Relaxed point defects in SrO3 (Aea2)

Each is one defect in a periodic cell, named by the atoms that it adds and removes. Nearby atoms may have rearranged, and its site needn't be the most stable one. Unless it was free, the lattice is the bulk crystal's, which may come from another functional.

Cs in place of one Sr atom (CsO48Sr15, charge -1), relaxed in r2SCAN:
64
Lattice="5.8624 6.5334 -5.9524 5.8624 -6.5334 -5.9524 -5.8624 6.5334 -5.9524" pbc="T T T"
Sr 2.966 6.569 -14.87
O 3.662 8.915 -14.243
O 5.162 5.576 -14.1
O 5.924 3.303 -12.087
O 2.899 6.568 -12.092
Sr 5.86 0.003 -11.851
Sr 2.983 3.336 -11.906
Sr 8.732 3.286 -11.933
O 5.185 2.369 -11.253
O 8.046 1.019 -11.157
O 6.579 4.252 -11.191
O 3.632 5.655 -11.226
O 2.193 7.507 -11.226
O 0.765 10.39 -11.158
O 2.603 1.051 -11.124
O 0.871 4.349 -11.129
O 5.862 0.001 -9.1
O 2.929 3.236 -9.088
O 8.741 3.309 -9.102
O 0.007 0.004 -8.994
O 0.002 6.533 -9.042
Sr 5.887 -3.244 -8.942
Sr 2.897 -0.034 -8.917
Sr 5.837 3.249 -8.942
Sr 0.068 3.295 -8.92
Sr -2.911 6.491 -8.947
Sr 2.909 6.575 -8.948
Sr -0.071 9.773 -8.917
O 5.126 5.584 -8.546
O 2.205 -2.383 -8.291
O 8.099 -2.291 -8.224
O 5.14 -0.93 -8.238
O 6.582 0.933 -8.238
O 3.63 2.289 -8.225
O 2.297 4.229 -8.222
O -0.686 5.573 -8.181
O 0.686 7.494 -8.18
O -2.292 8.838 -8.22
O 3.7 8.855 -8.199
O 0.708 0.965 -8.141
O 5.964 -3.073 -6.061
O 2.96 -0.041 -6.138
O 5.761 3.076 -6.057
O -0.06 3.231 -6.133
O 2.713 6.48 -6.058
O -2.713 6.585 -6.061
Sr 5.861 0.002 -5.975
Sr -2.865 3.245 -5.98
Sr 2.873 3.194 -5.955
Cs 5.863 6.529 -5.97
Sr 0 -0.001 -5.929
O 3.67 -0.977 -5.272
O 2.233 0.878 -5.273
O 0.675 4.169 -5.301
O 5.106 -3.859 -5.207
O 4.988 2.189 -5.175
O -0.713 2.279 -5.237
O -2.184 5.516 -5.204
O 3.264 5.48 -5.174
O 0.022 -0.008 -3.404
O -2.882 3.218 -3.15
O 2.936 3.294 -3.135
O 0.739 0.958 -2.587
O 2.167 -2.326 -2.242

Cs in place of one Sr atom (CsO48Sr15, charge +1), loosely relaxed in r2SCAN:
64
Lattice="5.8624 6.5334 -5.9524 5.8624 -6.5334 -5.9524 -5.8624 6.5334 -5.9524" pbc="T T T"
O 5.838 6.413 -14.963
Sr 2.954 6.592 -14.896
O 8.031 4.056 -14.269
O 5.098 5.519 -14.109
O 2.838 6.495 -12.171
O 5.861 3.21 -12.121
Sr 2.877 3.255 -11.975
Sr 5.901 -0.026 -11.856
Sr 5.832 6.43 -11.785
O 5.111 2.316 -11.278
O 6.615 4.107 -11.272
O 3.541 5.577 -11.304
O 2.189 7.478 -11.328
O 2.548 0.924 -11.159
O 8.1 1.039 -11.223
O 0.766 10.304 -11.14
O -0.399 4.237 -10.779
O 0.932 4.514 -10.835
O 5.868 -0.085 -9.177
O 8.748 3.298 -9.191
O 3.006 3.23 -9.084
O 2.934 9.686 -9.149
Sr 5.753 3.266 -9.007
O 5.259 5.816 -8.971
O -0.031 6.491 -9.02
Sr 2.835 6.581 -9.046
Sr 2.935 -0.156 -8.932
Sr -0.137 9.713 -8.894
Sr 0.293 3.187 -8.739
O -2.115 2.43 -8.418
O 8.141 -2.321 -8.347
O 5.218 -1.069 -8.331
O 6.508 0.91 -8.339
O 3.612 2.203 -8.25
O 7.985 4.128 -8.27
O -2.404 8.716 -8.275
O 3.721 8.833 -8.28
O 0.708 0.792 -8.167
O 2.513 4.262 -8.18
O -0.652 5.505 -8.158
O 0.643 7.458 -8.18
O 6.327 -3.813 -6.578
O 2.721 0.123 -6.202
O -0.022 3.197 -6.182
Cs 5.923 6.319 -6.218
Sr 5.867 -0.049 -6.083
Sr -2.871 3.209 -6.069
O -2.71 6.519 -6.078
O 2.772 6.506 -6.099
Sr 2.977 -3.246 -6.04
O 5.79 2.99 -6.046
Sr 2.978 3.21 -5.947
O 5.41 -3.942 -5.62
O 3.525 -0.833 -5.5
O -0.73 2.258 -5.342
O 0.711 4.116 -5.348
O -2.158 5.459 -5.264
O 2.137 1.004 -5.235
O 5.027 2.092 -5.185
O 3.323 5.529 -5.218
O 0.445 0.223 -3.257
O 2.91 3.2 -3.215
Sr 3.004 -0.175 -3.079
Sr 0.131 3.073 -3.091

Cs in place of one Sr atom (CsO48Sr15, atomic moments summing to 0.9 μB), loosely relaxed in r2SCAN:
64
Lattice="5.8624 6.5334 -5.9524 5.8624 -6.5334 -5.9524 -5.8624 6.5334 -5.9524" pbc="T T T"
O 5.816 6.424 -15.008
Sr 2.984 6.588 -14.923
O 8.019 4.023 -14.291
O 5.098 5.507 -14.131
O 2.888 6.482 -12.155
O 5.898 3.246 -12.104
Sr 2.909 3.241 -11.974
Sr 8.77 3.286 -12.001
Sr 5.816 6.443 -11.866
Sr 5.895 -0.032 -11.832
O 5.142 2.33 -11.269
O 2.208 7.481 -11.341
O 8.135 1.009 -11.248
O 6.597 4.168 -11.213
O 3.565 5.568 -11.248
O 0.766 10.263 -11.182
O 2.535 0.945 -11.135
O 0.952 4.516 -10.858
O -0.387 4.282 -10.764
O 5.877 -0.085 -9.186
O 8.714 3.317 -9.204
O 2.952 9.645 -9.155
O 3.043 3.233 -9.092
Sr 2.909 -0.172 -8.951
Sr 5.762 3.214 -8.992
O 5.314 5.934 -9.01
Sr -2.76 6.327 -9.045
O -0.017 6.487 -9.005
Sr 2.763 6.621 -9.032
Sr -0.163 9.727 -8.933
Sr 0.325 3.192 -8.752
O -2.118 2.455 -8.443
O 8.14 -2.311 -8.326
O 5.193 -1.043 -8.323
O 6.553 0.901 -8.346
O 3.602 2.181 -8.25
O 7.967 4.162 -8.265
O -2.424 8.706 -8.286
O 0.695 0.81 -8.203
O 2.566 4.275 -8.187
O 0.602 7.501 -8.157
O 3.738 8.806 -8.248
O -0.593 5.468 -8.126
O 6.317 -3.798 -6.572
O 2.674 0.098 -6.194
O -0.041 3.156 -6.179
Sr 5.885 -0.033 -6.102
O 5.753 2.96 -6.079
Sr -2.846 3.216 -6.078
Cs 5.919 6.314 -6.134
O 2.767 6.44 -6.126
O -2.708 6.544 -6.091
Sr 2.933 3.152 -5.944
O 5.355 -3.904 -5.653
O 3.552 -0.84 -5.534
O 0.699 4.096 -5.359
O -0.741 2.226 -5.301
O -2.17 5.455 -5.268
O 2.091 0.947 -5.174
O 4.991 2.067 -5.19
O 3.325 5.462 -5.22
O 2.888 3.206 -3.215
O 0.471 0.304 -3.113
Sr 0.1 3.16 -3.084

N in place of one O atom (NO47Sr16, charge -1), loosely relaxed in r2SCAN:
64
Lattice="5.8624 6.5334 -5.9524 5.8624 -6.5334 -5.9524 -5.8624 6.5334 -5.9524" pbc="T T T"
Sr 5.859 3.336 -14.899
Sr 3.114 6.542 -14.898
O 5.22 5.574 -14.161
O 3.613 8.91 -14.16
O 5.883 3.281 -12.053
O 2.948 6.543 -12.043
Sr 5.859 6.534 -11.952
Sr 5.859 -0.001 -11.876
Sr 2.967 3.315 -11.932
Sr 8.791 3.264 -11.887
Sr 0.002 0.003 -11.798
O 2.28 0.998 -11.272
O 8.098 0.94 -11.2
O 5.164 2.333 -11.204
O 0.744 4.245 -11.214
O 6.575 4.221 -11.173
O 3.653 5.613 -11.164
O 2.213 7.477 -11.189
O 0.692 10.697 -11.244
N 0.001 0.004 -9.115
O 5.861 0.003 -9.127
O 2.941 3.244 -9.112
O 8.751 3.298 -9.073
O 0.001 6.534 -9.08
Sr 5.861 -3.241 -8.907
Sr 2.745 -0.002 -8.948
Sr 0.002 3.197 -8.946
Sr 5.863 3.246 -8.906
Sr -2.93 6.534 -8.898
Sr 2.931 6.531 -8.903
O 8.087 -2.291 -8.252
O 5.086 -0.892 -8.27
O 6.637 0.897 -8.271
O 3.639 2.292 -8.252
O 2.229 4.189 -8.252
O -2.228 8.879 -8.252
O 2.25 -2.376 -8.209
O 0.643 0.964 -8.207
O -0.688 5.573 -8.218
O 5.155 5.587 -8.187
O 0.688 7.496 -8.218
O 3.677 8.828 -8.206
O 5.871 -3.185 -6.145
O 2.91 -0.013 -6.092
O 5.854 3.187 -6.145
O -0.02 3.253 -6.102
O -2.902 6.54 -6.141
O 2.899 6.524 -6.143
Sr 5.863 0.001 -5.995
Sr 2.892 3.221 -5.981
Sr -2.927 3.272 -5.937
O 5.17 -4.161 -5.291
O 5.117 2.292 -5.262
O 0.696 4.202 -5.252
O 3.585 5.538 -5.319
O 3.65 -0.942 -5.238
O 2.211 0.921 -5.213
O -0.714 2.315 -5.221
O -2.235 5.594 -5.247
O 2.917 3.286 -3.16
O 0.001 0.001 -3.096
O -2.893 3.232 -3.122
O 2.186 -2.295 -2.252
O 0.706 0.949 -2.233

N in place of one O atom (NO47Sr16, charge +1), loosely relaxed in r2SCAN:
64
Lattice="5.8624 6.5334 -5.9524 5.8624 -6.5334 -5.9524 -5.8624 6.5334 -5.9524" pbc="T T T"
O 5.184 5.712 -14.257
O 2.27 4.181 -14.194
O 3.699 8.775 -14.186
O 5.86 3.268 -12.073
O 2.967 6.501 -12.082
Sr 0.004 0 -11.903
Sr 2.903 3.23 -11.893
Sr 0.005 6.533 -11.865
Sr 2.92 9.8 -11.914
Sr 5.856 6.535 -11.768
O 8.054 0.961 -11.223
O -0.711 2.319 -11.177
O 5.152 2.324 -11.215
O 0.693 4.207 -11.211
O 6.577 4.205 -11.213
O 3.649 5.551 -11.208
O 2.261 7.455 -11.235
O 0.707 10.751 -11.176
O 2.235 0.9 -11.147
O 5.861 0.002 -9.059
O 2.875 3.296 -9.09
O -0.002 6.537 -9.116
O 2.844 9.867 -9.11
N 0.001 0 -9.003
Sr 3.138 -0.011 -8.933
Sr 8.581 0.012 -8.928
Sr -0.002 3.336 -8.932
Sr 5.831 3.295 -8.95
Sr 2.958 6.553 -8.939
Sr -0.001 9.722 -8.935
O 0.678 0.824 -8.304
O -0.737 5.619 -8.255
O 0.73 7.456 -8.254
O 3.591 8.936 -8.271
O 2.163 -2.241 -8.233
O 5.262 -1.004 -8.187
O 6.459 1.011 -8.189
O 3.595 2.355 -8.24
O 2.216 4.259 -8.212
O 5.156 5.593 -8.214
O -2.211 8.811 -8.215
O 5.868 -3.297 -6.105
O 2.895 0.03 -6.129
O 0.003 3.266 -6.123
O 5.854 3.298 -6.103
O -2.929 6.522 -6.096
O 2.926 6.541 -6.095
Sr 2.943 -3.261 -5.964
Sr -0.006 6.537 -5.985
Sr 2.959 3.305 -5.943
O 3.604 -0.921 -5.281
O 2.216 0.982 -5.254
O -0.714 2.329 -5.263
O 5.165 2.329 -5.258
O 0.709 4.21 -5.263
O -2.191 5.574 -5.27
O 3.632 5.635 -5.195
O 3.013 -3.336 -3.158
O 0.002 0 -3.122
O 2.985 3.237 -3.139
Sr 2.903 -0.018 -2.984
Sr 0.031 3.244 -2.993
O 2.271 -2.401 -2.319
O 0.711 0.938 -2.26

N in place of one O atom (NO47Sr16, atomic moments summing to 0.7 μB), relaxed in r2SCAN:
64
Lattice="5.8624 6.5334 -5.9524 5.8624 -6.5334 -5.9524 -5.8624 6.5334 -5.9524" pbc="T T T"
Sr 5.852 3.283 -14.882
O 5.182 5.65 -14.214
O 3.643 8.84 -14.183
O 5.869 3.27 -12.064
O 2.944 6.528 -12.063
Sr 0.004 0.004 -11.868
Sr 2.933 3.272 -11.904
Sr 0.003 6.533 -11.892
O 2.254 0.945 -11.214
O 8.077 0.953 -11.205
O 5.158 2.328 -11.204
O 0.715 4.219 -11.199
O 6.573 4.216 -11.201
O 3.646 5.588 -11.193
O 2.23 7.472 -11.209
O 0.703 10.725 -11.214
N -0.002 0.002 -9.054
O 5.862 0.001 -9.089
O 2.924 3.267 -9.094
O 8.801 3.251 -9.094
O 0 6.534 -9.096
O 2.918 9.812 -9.094
Sr 2.97 0.013 -8.943
Sr 8.753 -0.01 -8.937
Sr 0.011 3.253 -8.932
Sr 5.86 3.285 -8.926
Sr -2.93 6.53 -8.918
Sr 2.93 6.538 -8.925
O 0.679 0.887 -8.262
O 2.22 -2.306 -8.23
O 8.085 -2.331 -8.232
O 5.169 -0.951 -8.226
O 6.554 0.955 -8.226
O 3.642 2.332 -8.231
O 2.224 4.212 -8.228
O -0.7 5.583 -8.237
O 5.15 5.595 -8.212
O 0.699 7.487 -8.237
O -2.222 8.856 -8.23
O 3.629 8.872 -8.232
O 5.866 -3.246 -6.118
O 2.915 0.004 -6.112
O 5.857 3.247 -6.119
O -0.005 3.264 -6.113
O -2.91 6.528 -6.119
O 2.907 6.536 -6.119
Sr 2.931 -3.262 -5.954
Sr -2.93 3.265 -5.952
Sr 2.926 3.262 -5.955
Sr -0.004 6.535 -5.965
Sr -0.002 0.001 -5.938
O 5.156 -4.189 -5.261
O 3.634 -0.937 -5.257
O -0.71 2.319 -5.25
O 0.704 4.207 -5.253
O -2.212 5.581 -5.253
O 3.611 5.59 -5.26
O 2.218 0.947 -5.242
O 5.145 2.316 -5.246
O 0.001 0.001 -3.122
O 2.935 3.264 -3.142
Sr 0 3.251 -2.973
O 2.234 -2.338 -2.28
O 0.713 0.941 -2.258

K in place of one Sr atom (KO48Sr15, charge -1), relaxed in r2SCAN:
64
Lattice="5.8624 6.5334 -5.9524 5.8624 -6.5334 -5.9524 -5.8624 6.5334 -5.9524" pbc="T T T"
Sr 2.977 6.549 -14.904
O 3.661 8.87 -14.198
O 5.168 5.583 -14.131
O 5.892 3.281 -12.076
O 2.922 6.54 -12.067
K 0.004 0.002 -11.901
Sr 5.86 -0.001 -11.885
Sr 2.93 3.283 -11.912
O 2.415 0.972 -11.2
O 8.038 1 -11.171
O 5.159 2.349 -11.229
O 6.59 4.217 -11.197
O 0.779 4.286 -11.172
O 3.635 5.604 -11.204
O 2.216 7.48 -11.199
O 0.718 10.594 -11.19
O 5.864 -0.002 -9.096
O 2.922 3.239 -9.095
O 0.002 6.532 -9.079
O 2.928 9.791 -9.102
O 0.004 0.002 -9.045
Sr 5.872 -3.256 -8.931
Sr 2.886 -0.014 -8.949
Sr 0.024 3.274 -8.933
Sr 5.854 3.254 -8.928
Sr 2.955 6.548 -8.911
Sr -0.026 9.793 -8.934
O 5.161 5.576 -8.377
O 2.208 -2.34 -8.242
O 8.095 -2.299 -8.234
O 5.131 -0.926 -8.233
O 6.596 0.923 -8.233
O 0.695 0.955 -8.176
O 3.634 2.297 -8.235
O 2.252 4.208 -8.232
O -0.702 5.585 -8.218
O 0.702 7.481 -8.216
O -2.248 8.857 -8.23
O 3.658 8.875 -8.231
O 5.907 -3.177 -6.093
O 2.937 -0.013 -6.114
O 5.814 3.18 -6.094
O -0.026 3.252 -6.122
O -2.786 6.54 -6.098
O 2.786 6.527 -6.1
Sr 2.928 -3.263 -5.964
Sr 5.863 0.001 -5.96
Sr -2.927 3.262 -5.968
Sr 2.935 3.254 -5.956
Sr 0.001 0.001 -5.924
O 2.231 0.928 -5.251
O 0.705 4.186 -5.276
O 5.144 -4.061 -5.239
O 3.647 -0.951 -5.246
O 5.083 2.25 -5.217
O -0.721 2.315 -5.243
O -2.175 5.53 -5.221
O 3.453 5.567 -5.247
O 0.01 -0.001 -3.261
O 2.932 -3.263 -3.147
O 2.943 3.291 -3.142
Sr 2.906 -0.014 -2.959
O 0.705 0.967 -2.422
O 2.209 -2.341 -2.277

K in place of one Sr atom (KO48Sr15, charge +1, atomic moments summing to 1.7 μB), loosely relaxed in r2SCAN:
64
Lattice="5.8624 6.5334 -5.9524 5.8624 -6.5334 -5.9524 -5.8624 6.5334 -5.9524" pbc="T T T"
O 5.826 6.432 -15.031
O 8.003 4.099 -14.247
O 5.108 5.524 -14.16
O 5.861 3.247 -12.092
O 2.913 6.466 -12.117
Sr 2.884 3.223 -11.974
Sr 2.931 9.742 -12.01
K 0.121 12.901 -11.998
Sr 5.886 -0.029 -11.873
Sr 5.812 6.467 -11.872
O 8.12 0.989 -11.267
O 5.133 2.314 -11.262
O 2.213 7.444 -11.296
O 2.469 0.872 -11.176
O 6.569 4.163 -11.216
O 3.582 5.538 -11.219
O 0.696 10.482 -11.231
O 0.846 4.371 -10.952
O -0.483 4.099 -10.878
O 5.879 -0.078 -9.17
O 8.742 3.279 -9.188
O 3.019 3.233 -9.091
O 2.882 9.724 -9.149
Sr 8.848 0.029 -8.994
Sr 5.788 3.224 -8.968
Sr -2.801 6.366 -9.028
O -0.004 6.479 -9.046
Sr 2.822 6.591 -8.994
Sr -0.123 9.755 -8.956
Sr 2.932 -0.142 -8.933
Sr 0.269 3.179 -8.778
O 5.331 5.893 -8.734
O -2.141 2.406 -8.392
O 8.135 -2.319 -8.325
O 5.207 -1.044 -8.314
O 6.561 0.889 -8.324
O -2.364 8.735 -8.282
O 3.681 8.867 -8.294
O 0.702 0.805 -8.224
O 3.607 2.204 -8.244
O 2.484 4.254 -8.195
O -0.614 5.486 -8.172
O 0.62 7.482 -8.197
O 6.321 -4.037 -6.612
O 2.671 0.146 -6.171
O 0.015 3.204 -6.174
O 2.871 6.514 -6.159
Sr 5.88 -0.068 -6.069
O 5.794 3.069 -6.121
O -2.782 6.46 -6.093
Sr 2.945 -3.224 -6.024
Sr 2.98 3.201 -5.943
O 5.336 -4.132 -5.726
O 3.522 -0.807 -5.503
O -0.734 2.292 -5.329
O 0.727 4.142 -5.333
O -2.154 5.447 -5.268
O 3.535 5.57 -5.317
O 2.081 0.997 -5.163
O 5.093 2.133 -5.241
O 2.895 3.203 -3.207
Sr 0.087 3.146 -3.079
O 0.417 0.301 -2.987
O 2.14 -2.381 -2.334

K in place of one Sr atom (KO48Sr15, atomic moments summing to 0.8 μB), loosely relaxed in r2SCAN:
64
Lattice="5.8624 6.5334 -5.9524 5.8624 -6.5334 -5.9524 -5.8624 6.5334 -5.9524" pbc="T T T"
O 5.825 6.433 -15.032
O 8.002 4.092 -14.248
O 5.098 5.523 -14.151
O 5.875 3.25 -12.089
O 2.911 6.467 -12.107
Sr 2.902 3.205 -11.964
Sr 2.945 9.752 -12.01
K 0.117 12.904 -11.987
Sr 5.884 -0.031 -11.869
Sr 5.818 6.47 -11.882
O 8.114 0.986 -11.274
O 2.214 7.454 -11.289
O 2.454 0.884 -11.169
O 5.14 2.317 -11.248
O 6.577 4.178 -11.204
O 3.584 5.544 -11.2
O 0.701 10.475 -11.239
O 0.863 4.375 -10.96
O -0.471 4.115 -10.867
O 5.88 -0.086 -9.168
O 8.729 3.269 -9.196
O 2.888 9.713 -9.154
O 3.023 3.231 -9.095
O -0.011 6.477 -9.06
Sr 2.929 -0.148 -8.961
Sr 8.849 0.033 -9.013
Sr 5.782 3.212 -8.969
Sr -2.79 6.361 -9.012
Sr 2.806 6.609 -8.975
Sr -0.121 9.763 -8.962
Sr 0.277 3.172 -8.771
O 5.326 5.892 -8.721
O -2.135 2.406 -8.397
O 8.131 -2.314 -8.315
O 5.195 -1.047 -8.306
O 6.566 0.887 -8.321
O -2.366 8.737 -8.284
O 3.695 8.862 -8.284
O 0.712 0.808 -8.22
O 3.608 2.199 -8.247
O 2.491 4.256 -8.2
O -0.607 5.473 -8.18
O 0.603 7.492 -8.208
O 6.313 -4.004 -6.62
O 2.675 0.142 -6.157
O 0.004 3.196 -6.177
O 2.849 6.489 -6.179
Sr 5.886 -0.06 -6.072
O 5.786 3.062 -6.132
O -2.768 6.485 -6.115
Sr 2.917 -3.238 -6.028
Sr 2.982 3.208 -5.942
O 5.32 -4.111 -5.74
O 3.528 -0.816 -5.489
O -0.744 2.279 -5.324
O 0.733 4.129 -5.335
O -2.149 5.448 -5.279
O 3.533 5.551 -5.312
O 5.083 2.124 -5.242
O 2.086 1 -5.144
O 2.895 3.213 -3.206
Sr 0.086 3.164 -3.09
O 0.433 0.287 -2.988
O 2.135 -2.38 -2.335

C in place of one O atom (CO47Sr16, charge -2), relaxed in r2SCAN:
64
Lattice="5.8624 6.5334 -5.9524 5.8624 -6.5334 -5.9524 -5.8624 6.5334 -5.9524" pbc="T T T"
O 6.6 5.637 -15.783
Sr 5.886 3.494 -14.768
O 5.014 5.771 -14.151
O 3.482 8.925 -13.963
O 5.91 3.265 -12.155
O 2.9 6.407 -12.099
Sr 2.643 3.302 -11.999
Sr 2.489 9.815 -11.867
O 2.363 0.915 -11.432
O 8.02 1.062 -11.298
O 5.063 2.41 -11.326
O 6.723 4.139 -11.309
O 2.202 7.378 -11.263
O 3.629 5.504 -11.211
O -0.206 9.121 -11.217
O 0.373 4.07 -11.149
O -0.728 0.88 -9.853
O 5.873 0.041 -9.157
O 2.895 3.207 -9.167
O -0.005 6.539 -9.173
Sr 2.946 -0.073 -9.055
C 0.002 0.001 -9.028
Sr 8.771 0.082 -9.043
Sr 5.854 3.322 -9.023
O 8.791 3.26 -9.037
Sr 2.797 6.457 -8.979
Sr -2.822 6.59 -8.962
Sr -0.023 3.049 -8.825
O 8.066 -2.288 -8.405
O 3.671 2.263 -8.373
O 5.095 5.653 -8.383
O 5.215 -0.948 -8.31
O 6.532 0.995 -8.27
O -0.63 5.544 -8.305
O 0.621 7.535 -8.306
O 3.662 8.696 -8.282
O -2.191 8.942 -8.266
O 0.848 0.774 -8.203
O 2.216 4.108 -8.236
O 2.413 -2.405 -8.032
O 5.842 -3.419 -6.314
O 5.822 3.641 -6.349
O -2.957 6.354 -6.255
O -0.074 3.26 -6.19
O 2.867 6.674 -6.247
O 2.974 0.089 -6.139
Sr -0.006 0.03 -5.995
Sr 5.858 -0.028 -6.003
Sr 3.232 3.228 -6.022
Sr -0.004 6.511 -6.004
Sr 5.852 6.464 -6.03
Sr 3.295 -3.304 -5.901
O 3.445 5.609 -5.46
O 0.794 4.093 -5.359
O -2.203 5.46 -5.359
O 3.658 -0.88 -5.287
O 2.266 1.018 -5.26
O -0.904 2.41 -5.335
O 0.021 0.023 -3.259
O 2.997 3.315 -3.242
O -2.872 3.235 -3.07
Sr -0.019 3.225 -3.045
O 2.208 -2.212 -2.381
O 0.771 0.903 -2.368

C in place of one O atom (CO47Sr16), relaxed in r2SCAN:
64
Lattice="5.8624 6.5334 -5.9524 5.8624 -6.5334 -5.9524 -5.8624 6.5334 -5.9524" pbc="T T T"
Sr 5.931 3.434 -15.017
O 3.659 8.807 -14.221
O 5.097 5.78 -14.062
O 5.956 3.346 -12.073
O 2.934 6.553 -12.061
Sr 5.691 0.097 -11.95
O 2.912 0.465 -12.026
Sr 2.946 3.167 -11.946
Sr 0.076 6.544 -11.908
Sr 5.804 6.538 -11.72
O 0.686 10.568 -11.483
O 8.027 0.9 -11.273
O -0.601 2.19 -11.207
O 5.209 2.445 -11.2
O 0.734 4.144 -11.245
O 6.702 4.255 -11.211
O 3.536 5.544 -11.187
O 2.29 7.554 -11.21
O 0.718 -0.443 -9.733
O 2.891 3.227 -9.177
O 5.805 6.562 -9.158
O 5.869 -0.034 -9.117
O 0.044 6.585 -9.139
Sr 3.087 0.014 -8.988
Sr 8.687 -0.024 -9.003
Sr 0.008 3.258 -8.941
Sr 5.929 3.328 -8.944
Sr -2.797 6.601 -8.91
Sr 2.853 6.561 -8.915
C 0.196 -0.06 -8.638
O 6.519 0.969 -8.281
O 3.685 2.353 -8.324
O -3.527 4.232 -8.286
O 2.219 4.185 -8.306
O -0.595 5.587 -8.283
O 5.111 5.624 -8.284
O 0.643 7.595 -8.273
O 3.666 8.866 -8.287
O -2.127 8.982 -8.33
O 2.31 -2.287 -8.168
O 8.065 -2.313 -8.205
O 5.215 -0.981 -8.217
O 0.688 0.965 -8.016
O 5.781 3.045 -6.256
O 2.948 6.546 -6.176
O 5.938 -3.385 -6.134
O 2.96 -0.001 -6.118
O 0.033 3.372 -6.137
Sr -5.639 6.457 -6.107
Sr 3.022 -3.309 -5.953
Sr 2.902 3.292 -6.006
Sr -2.814 3.363 -5.991
O -2.429 5.772 -5.354
O 3.704 -0.933 -5.27
O 5.058 2.261 -5.259
O -0.635 2.395 -5.282
O 0.699 4.337 -5.266
O 3.74 5.66 -5.324
O 2.25 0.928 -5.241
O 3.012 -3.274 -3.186
O 2.965 3.385 -3.182
O -2.896 3.33 -3.142
Sr 0.023 3.259 -3.008
O 0.753 0.93 -2.398

C in place of one O atom (CO47Sr16, charge -1, atomic moments summing to 0.7 μB), loosely relaxed in r2SCAN:
64
Lattice="5.8624 6.5334 -5.9524 5.8624 -6.5334 -5.9524 -5.8624 6.5334 -5.9524" pbc="T T T"
Sr 5.804 3.516 -14.815
Sr 2.93 6.216 -14.798
O 9.44 2.342 -13.949
O 4.528 5.032 -13.518
Sr 3.109 3.46 -12.147
Sr 5.863 0.084 -11.88
O 6.1 3.113 -11.914
Sr 5.528 6.374 -11.867
Sr 0.078 6.642 -11.867
O 2.812 6.625 -11.884
O 2.387 1.04 -11.294
O 0.737 4.216 -11.32
O 0.746 10.738 -11.288
O 8.134 0.852 -11.079
O -0.647 2.308 -11.107
O 5.149 2.333 -11.119
O 6.563 4.221 -11.079
O 2.205 7.703 -11.097
O 3.336 5.656 -10.925
O 0.512 -0.281 -9.372
O 5.981 0.04 -9.069
O 2.884 3.331 -9.066
O 5.702 6.587 -9.131
O 0.087 6.743 -9.052
Sr 3.088 -0.016 -8.998
Sr -0.084 3.604 -8.995
O 2.915 -3.242 -8.898
Sr 5.772 3.309 -8.865
C 0.254 0.79 -8.809
O -2.641 3.497 -8.821
Sr 2.829 6.65 -8.756
O 7.822 -2.575 -8.407
O -2.252 8.777 -8.413
O -0.79 1.228 -8.286
O -0.733 5.831 -8.262
O 5.268 -0.902 -8.211
O 6.662 1.001 -8.202
O 3.516 2.32 -8.217
O 2.184 4.258 -8.178
O 5.07 5.649 -8.209
O 2.289 -2.235 -8.056
O 0.673 7.698 -8.126
O 2.97 0.03 -6.259
Sr -2.947 3.33 -6.237
O -0.033 3.294 -6.218
O -2.825 6.586 -6.184
O 5.789 -3.274 -6.113
O 5.862 3.253 -6.146
O 2.995 6.515 -6.04
Sr -5.739 6.566 -6.02
Sr 2.848 3.23 -5.931
Sr 2.939 -3.263 -5.686
O 2.047 0.841 -5.476
O -0.787 2.352 -5.4
O 3.701 -0.848 -5.346
O 0.623 4.238 -5.314
O -2.202 5.566 -5.312
O 5.105 2.396 -5.239
O 3.757 5.549 -5.246
O 2.856 3.165 -3.293
Sr 2.831 -0.025 -3.134
Sr -0.243 3.23 -3.069
O 0.648 0.977 -2.388
O 2.081 -2.21 -2.323
